Relaxed structures from a DFT study of interstitial Si in NiSi (Pnma)

They can include metastable forms and reference structures, such as a clean host or a free molecule. Learned potentials proposed many of the starting structures, and made any amorphous part.

A periodic cell (Ni48Si49), relaxed in r2SCAN:
97
Lattice="0 0 -11.1402 0 10.0322 -5.5701 10.2218 0 5.5701" pbc="T T T"
Si 1.664 5.865 -13.482
Si 1.658 9.167 -13.451
Ni 0.011 4.274 -12.868
Ni 0.035 7.471 -12.907
Ni 2.622 7.509 -12.2
Si 4.233 5.865 -11.606
Si 4.201 9.214 -11.603
Si 0.923 4.222 -10.658
Si 0.926 7.461 -10.749
Si 6.009 7.533 -10.669
Si 1.021 0.837 -10.366
Ni 2.521 2.556 -10.081
Ni 2.543 5.846 -10.089
Ni 7.591 5.848 -10.081
Ni 2.508 9.19 -10.117
Ni 7.604 9.186 -10.065
Ni 5.084 2.487 -9.408
Ni 5.071 5.852 -9.409
Ni 5.071 9.213 -9.405
Ni 10.171 9.13 -9.341
Si 3.471 0.836 -8.835
Si 3.501 4.183 -8.813
Si 3.506 7.524 -8.84
Si 8.547 7.493 -8.805
Si 1.658 2.538 -7.882
Si 6.773 2.494 -7.899
Si 1.664 5.839 -7.912
Si 6.731 5.849 -7.883
Si 1.621 8.893 -7.92
Si 6.744 9.198 -7.877
Ni 0.025 0.837 -7.36
Ni 5.168 0.836 -7.313
Ni 0.035 4.234 -7.337
Ni 5.164 4.158 -7.296
Ni 0.011 7.429 -7.297
Ni 5.155 7.533 -7.294
Ni 2.596 0.837 -6.653
Ni 7.761 0.836 -6.667
Ni 2.622 4.196 -6.63
Ni 7.678 4.184 -6.622
Ni 2.632 7.468 -6.581
Ni 7.684 7.517 -6.621
Si 9.291 9.158 -6.105
Si 4.201 2.491 -6.033
Si 4.233 5.84 -6.036
Si 9.271 5.877 -6.007
Si 4.178 9.21 -6.038
Si 9.305 2.7 -5.917
Si 0.835 0.837 -5.264
Si 0.927 4.244 -5.179
Si 6.049 0.836 -5.135
Si 6.009 4.171 -5.099
Si 0.923 7.483 -5.087
Si 6.015 7.543 -5.097
Ni 2.509 2.515 -4.548
Ni 7.604 2.519 -4.495
Ni 2.543 5.859 -4.519
Ni 7.592 5.856 -4.511
Ni 2.521 9.149 -4.51
Ni 7.63 9.21 -4.529
Ni 10.135 9.034 -3.957
Ni 5.071 2.492 -3.836
Ni 10.171 2.575 -3.771
Ni 5.071 5.853 -3.839
Ni 10.174 5.87 -3.837
Ni 5.083 9.217 -3.837
Si 3.522 0.836 -3.266
Si 8.558 0.836 -3.265
Si 3.506 4.18 -3.27
Si 8.547 4.212 -3.234
Si 3.501 7.522 -3.243
Si 8.546 7.516 -3.247
Ni 1.235 0.836 -3.112
Si 1.622 2.811 -2.351
Si 6.744 2.506 -2.306
Si 6.731 5.856 -2.313
Si 6.773 9.211 -2.329
Ni 5.134 0.836 -1.726
Ni 5.155 4.172 -1.724
Ni 5.163 7.547 -1.726
Ni 7.7 0.836 -1.061
Ni 7.684 4.187 -1.051
Ni 7.678 7.521 -1.051
Ni 2.53 0.835 -1.017
Ni 2.632 4.237 -1.011
Si 4.178 2.495 -0.468
Si 9.291 2.547 -0.535
Si 9.271 5.828 -0.436
Si 9.306 9.003 -0.347
Si 6.023 0.836 0.452
Si 6.015 4.162 0.473
Ni 7.63 2.494 1.041
Ni 10.135 2.671 1.613
Ni 10.174 5.834 1.734
Si 8.689 0.836 2.237
Si 8.546 4.189 2.323
Si 10.159 0.835 4.208

A periodic cell (Ni48Si49), relaxed in r2SCAN:
97
Lattice="0 0 -11.1402 0 10.0322 -5.5701 10.2218 0 5.5701" pbc="T T T"
Si 1.652 5.854 -13.465
Si 1.634 9.179 -13.448
Ni 0.054 4.218 -12.878
Ni 0.035 7.496 -12.898
Ni 2.61 7.511 -12.191
Si 4.208 5.842 -11.605
Si 4.226 9.196 -11.631
Si 0.924 4.213 -10.678
Si 0.912 7.492 -10.719
Si 5.997 7.507 -10.661
Si 1.131 0.936 -10.265
Ni 2.533 9.201 -10.159
Ni 2.565 2.614 -10.066
Ni 2.526 5.835 -10.093
Ni 7.609 5.831 -10.075
Ni 7.567 9.206 -10.038
Ni 5.075 2.509 -9.407
Ni 5.075 5.838 -9.399
Ni 5.079 9.207 -9.418
Ni 10.154 9.161 -9.387
Si 3.511 7.499 -8.858
Si 3.473 0.854 -8.828
Si 3.487 4.213 -8.771
Si 8.559 7.516 -8.819
Si 1.753 9.081 -8.093
Si 1.666 2.541 -7.854
Si 6.749 2.524 -7.903
Si 1.639 5.843 -7.897
Si 6.758 5.851 -7.888
Si 6.735 9.2 -7.855
Ni 0.006 7.451 -7.354
Ni 0.048 0.848 -7.332
Ni 5.155 0.84 -7.312
Ni 0.036 4.183 -7.284
Ni 5.167 4.189 -7.293
Ni 5.153 7.533 -7.303
Ni 7.709 0.852 -6.659
Ni 2.605 0.834 -6.634
Ni 2.601 4.198 -6.598
Ni 7.701 4.175 -6.621
Ni 2.609 7.504 -6.634
Ni 7.703 7.516 -6.621
Si 9.304 9.183 -6.085
Ni 0.895 9.372 -6.143
Si 4.205 2.512 -6.046
Si 4.205 5.863 -6.043
Si 9.296 5.852 -6.036
Si 4.207 9.208 -6.038
Si 9.305 2.656 -5.895
Si 0.91 0.818 -5.151
Si 6.01 0.85 -5.126
Si 0.903 4.168 -5.097
Si 6.015 4.173 -5.108
Si 0.935 7.408 -5.063
Si 6.016 7.519 -5.11
Ni 2.514 2.509 -4.553
Ni 7.601 2.51 -4.486
Ni 2.534 5.837 -4.517
Ni 7.613 5.837 -4.53
Ni 2.59 9.143 -4.458
Ni 7.622 9.163 -4.53
Ni 5.068 5.847 -3.85
Ni 10.178 9.155 -3.911
Ni 5.076 2.501 -3.841
Ni 10.17 2.579 -3.766
Ni 10.181 5.857 -3.845
Ni 5.079 9.199 -3.842
Si 3.478 0.845 -3.271
Si 3.502 4.186 -3.273
Si 8.561 7.499 -3.267
Si 8.568 0.836 -3.24
Si 8.562 4.201 -3.222
Si 3.489 7.49 -3.227
Si 1.741 2.614 -2.397
Si 6.727 5.806 -2.353
Si 6.747 2.506 -2.302
Si 6.747 9.177 -2.314
Ni 5.153 0.837 -1.731
Ni 5.152 4.169 -1.735
Ni 5.161 7.51 -1.728
Ni 2.611 0.934 -1.101
Ni 2.611 4.2 -1.052
Ni 7.642 7.422 -1.064
Ni 7.706 0.836 -1.042
Ni 7.703 4.189 -1.04
Si 4.215 2.513 -0.463
Si 9.307 2.505 -0.469
Si 9.013 9.077 -0.511
Si 9.303 5.843 -0.444
Si 6.024 0.84 0.466
Si 6.014 4.176 0.463
Ni 7.627 2.531 1.038
Ni 10.165 5.826 1.748
Ni 10.196 2.453 1.759
Si 8.493 0.817 2.232
Si 8.587 4.168 2.331
Si 10.19 1.033 3.874

A periodic cell (Ni48Si49), relaxed in r2SCAN:
97
Lattice="0 0 -11.1402 0 10.0322 -5.5701 10.2218 0 5.5701" pbc="T T T"
Si 1.643 9.191 -13.503
Si 1.637 5.861 -13.45
Ni 0.048 4.184 -12.876
Ni 0.035 7.537 -12.881
Ni 2.589 7.553 -12.209
Si 4.203 5.889 -11.636
Si 4.194 9.198 -11.598
Si 0.914 0.836 -10.674
Si 0.913 4.181 -10.674
Si 0.883 7.563 -10.696
Si 6.037 7.568 -10.718
Ni 2.47 5.966 -10.163
Ni 7.623 5.862 -10.08
Ni 2.513 9.205 -10.083
Ni 7.634 9.191 -10.099
Ni 2.553 2.509 -10.046
Ni 5.114 2.509 -9.454
Ni 5.13 5.948 -9.437
Ni 5.073 9.195 -9.402
Ni 10.166 9.185 -9.427
Si 3.558 0.578 -9.061
Si 3.558 4.439 -9.061
Si 8.578 7.524 -8.823
Si 3.465 7.553 -8.811
Si 3.532 2.509 -7.869
Si 6.807 2.509 -7.912
Si 6.759 5.837 -7.884
Si 1.643 5.858 -7.933
Si 1.637 9.188 -7.88
Si 6.759 9.182 -7.892
Si 1.262 2.508 -7.715
Ni -0.001 0.739 -7.293
Ni 5.108 0.876 -7.29
Ni 5.108 4.141 -7.29
Ni -0.001 4.278 -7.293
Ni 0.035 7.512 -7.311
Ni 5.163 7.509 -7.322
Ni 2.583 0.822 -6.622
Ni 7.705 0.841 -6.622
Ni 2.583 4.195 -6.622
Ni 7.705 4.176 -6.622
Ni 2.589 7.496 -6.638
Ni 7.715 7.507 -6.631
Si 9.304 2.509 -6.064
Si 4.203 9.16 -6.067
Si 4.194 5.851 -6.028
Si 9.318 5.851 -6.047
Si 9.286 9.162 -6.003
Si 4.313 2.508 -5.723
Si 0.904 0.827 -5.092
Si 6.059 0.827 -5.067
Si 0.904 4.19 -5.092
Si 6.058 4.19 -5.067
Si 0.883 7.486 -5.126
Si 6.037 7.481 -5.148
Ni 2.47 9.083 -4.593
Ni 2.491 2.509 -4.46
Ni 7.652 2.509 -4.502
Ni 2.513 5.844 -4.513
Ni 7.633 5.859 -4.529
Ni 7.623 9.188 -4.509
Ni 10.153 2.508 -3.883
Ni 10.166 5.865 -3.857
Ni 5.13 9.101 -3.867
Ni 5.073 5.853 -3.832
Ni 10.175 9.199 -3.821
Ni 5.119 2.509 -3.706
Si 8.562 0.815 -3.252
Si 8.562 4.202 -3.252
Si 8.577 7.525 -3.253
Si 3.465 0.825 -3.216
Si 3.465 4.193 -3.216
Si 3.465 7.496 -3.241
Si 1.639 2.509 -2.283
Si 6.807 2.508 -2.268
Si 6.758 5.867 -2.322
Si 6.758 9.213 -2.314
Ni 5.163 7.54 -1.751
Ni 0.048 0.833 -1.735
Ni 5.161 0.82 -1.721
Ni 5.161 4.197 -1.721
Ni 7.715 7.542 -1.061
Ni 2.596 0.819 -1.029
Ni 7.714 0.816 -1.048
Ni 2.596 4.198 -1.029
Ni 7.714 4.201 -1.048
Si 4.189 2.508 -0.499
Si 9.304 2.509 -0.473
Si 9.318 9.198 -0.477
Si 9.286 5.887 -0.433
Si 6.03 0.799 0.457
Si 6.03 4.218 0.457
Ni 7.632 2.508 1.043
Ni 10.187 2.509 1.729
Ni 10.175 5.85 1.749
Si 8.583 0.836 2.318
Si 8.583 4.181 2.318

A periodic cell (Ni48Si49), relaxed in r2SCAN:
97
Lattice="0 0 -11.1402 0 10.0322 -5.5701 10.2218 0 5.5701" pbc="T T T"
Ni 0.003 9.239 -14.985
Si 1.646 5.826 -13.464
Si 1.552 8.94 -13.213
Ni 0.038 4.184 -12.873
Ni 2.641 7.414 -12.111
Si 4.228 5.816 -11.579
Si 4.197 9.199 -11.601
Si 0.798 0.839 -10.982
Si 0.916 4.182 -10.677
Si 6.015 7.529 -10.658
Si 0.908 7.491 -10.638
Ni 2.528 2.525 -10.082
Ni 2.522 5.826 -10.066
Ni 7.617 5.873 -10.073
Ni 2.515 9.182 -10.105
Ni 7.627 9.204 -10.082
Ni 0.003 2.471 -9.415
Ni 5.112 2.608 -9.412
Ni 5.076 5.842 -9.394
Ni 5.063 9.196 -9.399
Si 3.848 0.839 -8.989
Si 1.578 0.839 -8.835
Si 3.467 4.189 -8.772
Si 3.474 7.519 -8.825
Si 8.574 7.543 -8.82
Si 6.771 2.532 -7.882
Si 1.646 5.884 -7.893
Si 6.755 5.855 -7.882
Si 1.646 9.187 -7.918
Si 6.75 9.198 -7.882
Si 1.552 2.769 -7.644
Ni 5.18 0.839 -7.252
Ni 5.166 4.195 -7.278
Ni 10.203 7.431 -7.267
Ni 0.037 7.526 -7.303
Ni 5.158 7.53 -7.313
Ni 2.558 0.839 -6.658
Ni 7.681 0.839 -6.633
Ni 7.699 4.189 -6.606
Ni 2.598 7.536 -6.622
Ni 7.709 7.518 -6.625
Ni 2.641 4.296 -6.541
Si 9.274 2.521 -6.068
Si 4.197 2.511 -6.031
Si 9.296 5.812 -5.986
Si 4.227 5.894 -6.009
Si 4.207 9.189 -6.042
Si 9.302 9.162 -6.021
Si 0.922 0.839 -5.065
Si 6.029 0.839 -5.071
Si 0.908 4.219 -5.068
Si 6.015 4.181 -5.087
Si 0.916 7.528 -5.107
Si 6.046 7.492 -5.131
Ni 2.515 2.529 -4.535
Ni 7.628 2.506 -4.512
Ni 7.617 5.838 -4.503
Ni 2.522 5.884 -4.496
Ni 2.528 9.185 -4.513
Ni 7.619 9.178 -4.516
Ni 5.063 2.514 -3.829
Ni 10.17 5.84 -3.813
Ni 5.076 5.867 -3.823
Ni 5.111 9.102 -3.842
Ni 10.171 9.183 -3.843
Si 3.471 0.839 -3.281
Si 3.474 4.191 -3.255
Si 8.574 4.167 -3.25
Si 8.525 0.839 -3.222
Si 3.467 7.521 -3.202
Si 8.574 7.512 -3.243
Si 1.646 2.523 -2.348
Si 6.75 2.512 -2.312
Si 6.755 5.855 -2.312
Si 6.77 9.178 -2.312
Ni 5.146 0.839 -1.723
Ni 10.218 0.839 -1.681
Ni 5.158 4.18 -1.743
Ni 10.203 4.278 -1.697
Ni 5.166 7.515 -1.708
Ni 2.62 0.839 -1.105
Ni 2.598 4.174 -1.051
Ni 7.71 4.192 -1.055
Ni 7.701 0.839 -1.037
Ni 7.699 7.521 -1.035
Si 4.207 2.521 -0.472
Si 9.303 2.548 -0.451
Si 9.274 9.189 -0.498
Si 9.296 5.898 -0.416
Si 6.047 4.218 0.439
Si 6.028 0.839 0.479
Ni 7.619 2.531 1.054
Ni 10.172 2.527 1.727
Ni 10.17 5.871 1.757
Si 8.526 0.839 2.274
Si 8.574 4.198 2.327
Ni 10.214 0.839 3.712
